Relaxed structures from a DFT study of CH3CH(CH3)O adsorbed on N/Ti-terminated TiN(100)

They can include metastable forms and reference structures, such as a clean host or a free molecule. Learned potentials proposed many of the starting structures, and made any amorphous part.

A slab (C3H7N48OTi48), relaxed in rev-vdW-DF2 with the first 48 atoms held:
107
Lattice="10.7848 0 0 -4.148 9.9552 0 0 0 25" pbc="T T F"
N 0.01 0 6
Ti 2.084 0.415 6
N 4.158 0.83 6
Ti 6.232 1.244 6
N 8.306 1.659 6
Ti -0.405 2.074 6
N 1.669 2.489 6
Ti 3.743 2.904 6
N 5.817 3.318 6
Ti 7.891 3.733 6
N -0.82 4.148 6
Ti 1.254 4.563 6
N 3.328 4.978 6
Ti 5.402 5.392 6
N 7.476 5.807 6
Ti -1.234 6.222 6
N 0.84 6.637 6
Ti 2.914 7.052 6
N 4.988 7.466 6
Ti 7.062 7.881 6
N -1.649 8.296 6
Ti 0.425 8.711 6
N 2.499 9.126 6
Ti 4.573 9.54 6
Ti 0.01 0 8.115
N 2.084 0.415 8.115
Ti 4.158 0.83 8.115
N 6.232 1.244 8.115
Ti 8.306 1.659 8.115
N -0.405 2.074 8.115
Ti 1.669 2.489 8.115
N 3.743 2.904 8.115
Ti 5.817 3.318 8.115
N 7.891 3.733 8.115
Ti -0.82 4.148 8.115
N 1.254 4.563 8.115
Ti 3.328 4.978 8.115
N 5.402 5.392 8.115
Ti 7.476 5.807 8.115
N -1.234 6.222 8.115
Ti 0.84 6.637 8.115
N 2.914 7.052 8.115
Ti 4.988 7.466 8.115
N 7.062 7.881 8.115
Ti -1.649 8.296 8.115
N 0.425 8.711 8.115
Ti 2.499 9.126 8.115
N 4.573 9.54 8.115
N 0.015 0.002 10.244
Ti 2.117 0.428 10.22
Ti 6.198 1.233 10.218
N 8.301 1.658 10.245
Ti -0.395 2.082 10.223
N 1.672 2.486 10.239
Ti 3.745 2.864 10.224
N 5.818 3.318 10.242
Ti 7.897 3.738 10.225
N -0.818 4.147 10.241
Ti 1.252 4.551 10.223
N 3.329 4.971 10.243
Ti 5.405 5.399 10.225
N 7.477 5.807 10.243
Ti -1.237 6.213 10.223
N 0.839 6.642 10.245
Ti 2.916 7.062 10.22
N 4.986 7.467 10.24
Ti 7.055 7.875 10.223
N -1.649 8.295 10.244
Ti 0.422 8.748 10.218
N 2.496 9.128 10.242
Ti 4.564 9.534 10.22
N 4.159 0.828 10.282
Ti 8.315 1.663 12.229
Ti 1.671 2.486 12.239
Ti 5.818 3.316 12.233
Ti -0.818 4.147 12.237
Ti 3.329 4.99 12.225
Ti 7.476 5.807 12.239
Ti 0.839 6.629 12.23
Ti 4.986 7.467 12.236
Ti -1.648 8.298 12.233
Ti 2.496 9.128 12.235
Ti 6.637 9.95 12.228
N 2.068 0.408 12.348
N 3.744 2.917 12.347
N 6.247 1.249 12.351
N -0.406 2.07 12.387
N 7.891 3.731 12.389
N 1.257 4.566 12.387
N 5.401 5.391 12.389
N -1.233 6.224 12.388
N 2.911 7.05 12.385
N 7.062 7.883 12.388
N 0.425 8.7 12.359
N 4.573 9.543 12.386
Ti 4.157 0.829 12.586
O 4.129 0.876 14.425
H 2.316 2.936 14.765
H 4.779 3.478 14.938
H 1.704 1.348 15.346
C 2.415 2.162 15.548
C 3.848 1.624 15.581
H 5.896 2.328 15.737
C 4.878 2.741 15.755
H 3.934 0.936 16.448
H 2.146 2.632 16.506
H 4.731 3.272 16.708

A slab (C3H7N48OTi48), relaxed in rev-vdW-DF2 with the first 48 atoms held:
107
Lattice="10.7848 0 0 -4.148 9.9552 0 0 0 25" pbc="T T F"
N 0.01 0 6
Ti 2.084 0.415 6
N 4.158 0.83 6
Ti 6.232 1.244 6
N 8.306 1.659 6
Ti -0.405 2.074 6
N 1.669 2.489 6
Ti 3.743 2.904 6
N 5.817 3.318 6
Ti 7.891 3.733 6
N -0.82 4.148 6
Ti 1.254 4.563 6
N 3.328 4.978 6
Ti 5.402 5.392 6
N 7.476 5.807 6
Ti -1.234 6.222 6
N 0.84 6.637 6
Ti 2.914 7.052 6
N 4.988 7.466 6
Ti 7.062 7.881 6
N -1.649 8.296 6
Ti 0.425 8.711 6
N 2.499 9.126 6
Ti 4.573 9.54 6
Ti 0.01 0 8.115
N 2.084 0.415 8.115
Ti 4.158 0.83 8.115
N 6.232 1.244 8.115
Ti 8.306 1.659 8.115
N -0.405 2.074 8.115
Ti 1.669 2.489 8.115
N 3.743 2.904 8.115
Ti 5.817 3.318 8.115
N 7.891 3.733 8.115
Ti -0.82 4.148 8.115
N 1.254 4.563 8.115
Ti 3.328 4.978 8.115
N 5.402 5.392 8.115
Ti 7.476 5.807 8.115
N -1.234 6.222 8.115
Ti 0.84 6.637 8.115
N 2.914 7.052 8.115
Ti 4.988 7.466 8.115
N 7.062 7.881 8.115
Ti -1.649 8.296 8.115
N 0.425 8.711 8.115
Ti 2.499 9.126 8.115
N 4.573 9.54 8.115
N 0.008 0.002 10.243
Ti 2.077 0.408 10.22
N 4.164 0.832 10.245
Ti 6.265 1.257 10.221
Ti -0.437 2.062 10.218
N 1.664 2.487 10.245
Ti 3.752 2.911 10.222
N 5.82 3.317 10.241
Ti 7.892 3.697 10.221
N -0.819 4.148 10.242
Ti 1.261 4.568 10.224
N 3.329 4.977 10.241
Ti 5.399 5.382 10.222
N 7.477 5.801 10.244
Ti -1.231 6.229 10.224
N 0.84 6.637 10.243
Ti 2.911 7.044 10.224
N 4.987 7.472 10.245
Ti 7.065 7.891 10.22
N -1.65 8.297 10.24
Ti 0.419 8.706 10.224
N 2.499 9.126 10.243
Ti 4.571 9.575 10.219
N 8.307 1.658 10.278
Ti 0.01 0 12.237
Ti 4.149 0.826 12.229
Ti 1.676 2.493 12.23
Ti 5.817 3.319 12.239
Ti -0.82 4.147 12.232
Ti 3.329 4.977 12.238
Ti 7.477 5.817 12.228
Ti 0.84 6.637 12.239
Ti 4.987 7.459 12.23
Ti -1.65 8.297 12.237
Ti 2.499 9.128 12.233
N 6.215 1.239 12.348
N 7.891 3.751 12.345
N 2.085 0.417 12.385
N -0.391 2.077 12.358
N 3.742 2.901 12.386
N 1.254 4.561 12.387
N 5.405 5.395 12.386
N -1.235 6.22 12.389
N 2.915 7.053 12.387
N 7.06 7.88 12.384
N 0.426 8.713 12.389
N 4.576 9.528 12.361
Ti 8.314 1.655 12.551
O 8.193 1.748 14.407
H 6.489 2.899 14.639
C 7.305 2.424 15.254
H 8.481 4.244 15.26
H 6.111 0.655 15.624
C 8.035 3.546 15.987
C 6.634 1.433 16.201
H 8.842 3.126 16.605
H 7.348 4.112 16.635
H 7.393 0.946 16.831
H 5.903 1.938 16.851

A slab (C3H7N48OTi48), relaxed in rev-vdW-DF2 with the first 48 atoms held:
107
Lattice="10.7848 0 0 -4.148 9.9552 0 0 0 25" pbc="T T F"
N 0.01 0 6
Ti 2.084 0.415 6
N 4.158 0.83 6
Ti 6.232 1.244 6
N 8.306 1.659 6
Ti -0.405 2.074 6
N 1.669 2.489 6
Ti 3.743 2.904 6
N 5.817 3.318 6
Ti 7.891 3.733 6
N -0.82 4.148 6
Ti 1.254 4.563 6
N 3.328 4.978 6
Ti 5.402 5.392 6
N 7.476 5.807 6
Ti -1.234 6.222 6
N 0.84 6.637 6
Ti 2.914 7.052 6
N 4.988 7.466 6
Ti 7.062 7.881 6
N -1.649 8.296 6
Ti 0.425 8.711 6
N 2.499 9.126 6
Ti 4.573 9.54 6
Ti 0.01 0 8.115
N 2.084 0.415 8.115
Ti 4.158 0.83 8.115
N 6.232 1.244 8.115
Ti 8.306 1.659 8.115
N -0.405 2.074 8.115
Ti 1.669 2.489 8.115
N 3.743 2.904 8.115
Ti 5.817 3.318 8.115
N 7.891 3.733 8.115
Ti -0.82 4.148 8.115
N 1.254 4.563 8.115
Ti 3.328 4.978 8.115
N 5.402 5.392 8.115
Ti 7.476 5.807 8.115
N -1.234 6.222 8.115
Ti 0.84 6.637 8.115
N 2.914 7.052 8.115
Ti 4.988 7.466 8.115
N 7.062 7.881 8.115
Ti -1.649 8.296 8.115
N 0.425 8.711 8.115
Ti 2.499 9.126 8.115
N 4.573 9.54 8.115
N 0.011 0 10.24
Ti 2.082 0.405 10.221
N 4.159 0.824 10.245
Ti 6.234 1.252 10.223
N 8.306 1.659 10.243
Ti -0.407 2.068 10.224
N 1.669 2.494 10.245
Ti 3.746 2.913 10.221
N 5.816 3.319 10.24
Ti 7.887 3.728 10.225
N -0.82 4.148 10.243
Ti 1.25 4.598 10.221
N 3.325 4.98 10.241
Ti 5.394 5.386 10.221
N 7.482 5.809 10.245
Ti -1.201 6.232 10.221
Ti 2.882 7.041 10.219
N 4.983 7.465 10.245
Ti 7.069 7.888 10.221
N -1.646 8.294 10.242
Ti 0.428 8.677 10.219
N 2.5 9.127 10.245
Ti 4.579 9.546 10.223
N 0.84 6.638 10.278
Ti 4.158 0.837 12.231
Ti 8.306 1.659 12.239
Ti 1.67 2.479 12.229
Ti 5.816 3.32 12.237
Ti -0.82 4.147 12.238
Ti 3.327 4.979 12.234
Ti 7.467 5.804 12.229
Ti 4.995 7.469 12.23
Ti -1.647 8.294 12.235
Ti 2.499 9.125 12.236
Ti -4.136 9.954 12.237
N 1.257 4.546 12.346
N -1.251 6.218 12.348
N 2.087 0.416 12.385
N 6.231 1.244 12.387
N -0.403 2.075 12.388
N 3.741 2.903 12.387
N 7.891 3.735 12.388
N 5.403 5.395 12.385
N 2.926 7.058 12.359
N 7.062 7.879 12.386
N 0.426 8.724 12.36
N 4.573 9.54 12.387
Ti 0.845 6.645 12.551
O 0.767 6.517 14.407
H -0.366 4.802 14.642
H 1.97 4.351 15.346
C 0.182 5.57 15.257
H -1.613 6.746 15.545
C 1.266 4.834 16.04
C -0.848 6.245 16.158
H 0.831 4.06 16.691
H 1.827 5.547 16.663
H -1.346 5.513 16.812
H -0.356 7.005 16.785

A slab (C3H7N48OTi48), relaxed in rev-vdW-DF2 with the first 48 atoms held:
107
Lattice="10.7848 0 0 -4.148 9.9552 0 0 0 25" pbc="T T F"
N 0.01 0 6
Ti 2.084 0.415 6
N 4.158 0.83 6
Ti 6.232 1.244 6
N 8.306 1.659 6
Ti -0.405 2.074 6
N 1.669 2.489 6
Ti 3.743 2.904 6
N 5.817 3.318 6
Ti 7.891 3.733 6
N -0.82 4.148 6
Ti 1.254 4.563 6
N 3.328 4.978 6
Ti 5.402 5.392 6
N 7.476 5.807 6
Ti -1.234 6.222 6
N 0.84 6.637 6
Ti 2.914 7.052 6
N 4.988 7.466 6
Ti 7.062 7.881 6
N -1.649 8.296 6
Ti 0.425 8.711 6
N 2.499 9.126 6
Ti 4.573 9.54 6
Ti 0.01 0 8.115
N 2.084 0.415 8.115
Ti 4.158 0.83 8.115
N 6.232 1.244 8.115
Ti 8.306 1.659 8.115
N -0.405 2.074 8.115
Ti 1.669 2.489 8.115
N 3.743 2.904 8.115
Ti 5.817 3.318 8.115
N 7.891 3.733 8.115
Ti -0.82 4.148 8.115
N 1.254 4.563 8.115
Ti 3.328 4.978 8.115
N 5.402 5.392 8.115
Ti 7.476 5.807 8.115
N -1.234 6.222 8.115
Ti 0.84 6.637 8.115
N 2.914 7.052 8.115
Ti 4.988 7.466 8.115
N 7.062 7.881 8.115
Ti -1.649 8.296 8.115
N 0.425 8.711 8.115
Ti 2.499 9.126 8.115
N 4.573 9.54 8.115
N 0.01 0 10.243
Ti 2.08 0.45 10.221
N 4.155 0.832 10.241
Ti 6.223 1.238 10.221
N 8.312 1.661 10.245
Ti -0.371 2.084 10.221
Ti 3.711 2.893 10.219
N 5.812 3.317 10.245
Ti 7.899 3.74 10.221
N -0.816 4.146 10.242
Ti 1.257 4.529 10.219
N 3.329 4.979 10.245
Ti 5.409 5.397 10.223
N 7.478 5.807 10.24
Ti -1.237 6.212 10.221
N 0.84 6.631 10.245
Ti 2.916 7.06 10.223
N 4.988 7.466 10.243
Ti 7.059 7.875 10.224
N -1.65 8.302 10.245
Ti 0.427 8.721 10.221
N 2.498 9.127 10.24
Ti 4.568 9.536 10.225
N 1.67 2.49 10.278
Ti 0.009 -0.001 12.238
Ti 4.157 0.831 12.235
Ti 8.296 1.656 12.229
Ti 5.824 3.321 12.231
Ti -0.818 4.147 12.235
Ti 3.328 4.977 12.236
Ti 7.478 5.806 12.237
Ti 0.839 6.644 12.231
Ti 4.987 7.466 12.239
Ti -1.648 8.286 12.229
Ti 2.497 9.127 12.237
N 2.087 0.398 12.347
N -0.422 2.07 12.348
N 6.232 1.247 12.385
N 3.756 2.91 12.36
N 7.891 3.731 12.386
N 1.255 4.577 12.36
N 5.402 5.392 12.387
N -1.232 6.223 12.385
N 2.913 7.051 12.387
N 7.063 7.882 12.388
N 0.423 8.71 12.386
N 4.572 9.542 12.388
Ti 1.674 2.497 12.551
O 1.593 2.369 14.408
H 0.456 0.658 14.642
C 0.981 1.44 15.258
H 2.766 0.226 15.434
H -0.827 2.616 15.456
C 2.039 0.725 16.093
C -0.081 2.134 16.107
H 2.58 1.454 16.715
H 0.389 2.911 16.729
H -2.564 9.922 16.749
H 10.187 1.417 16.762
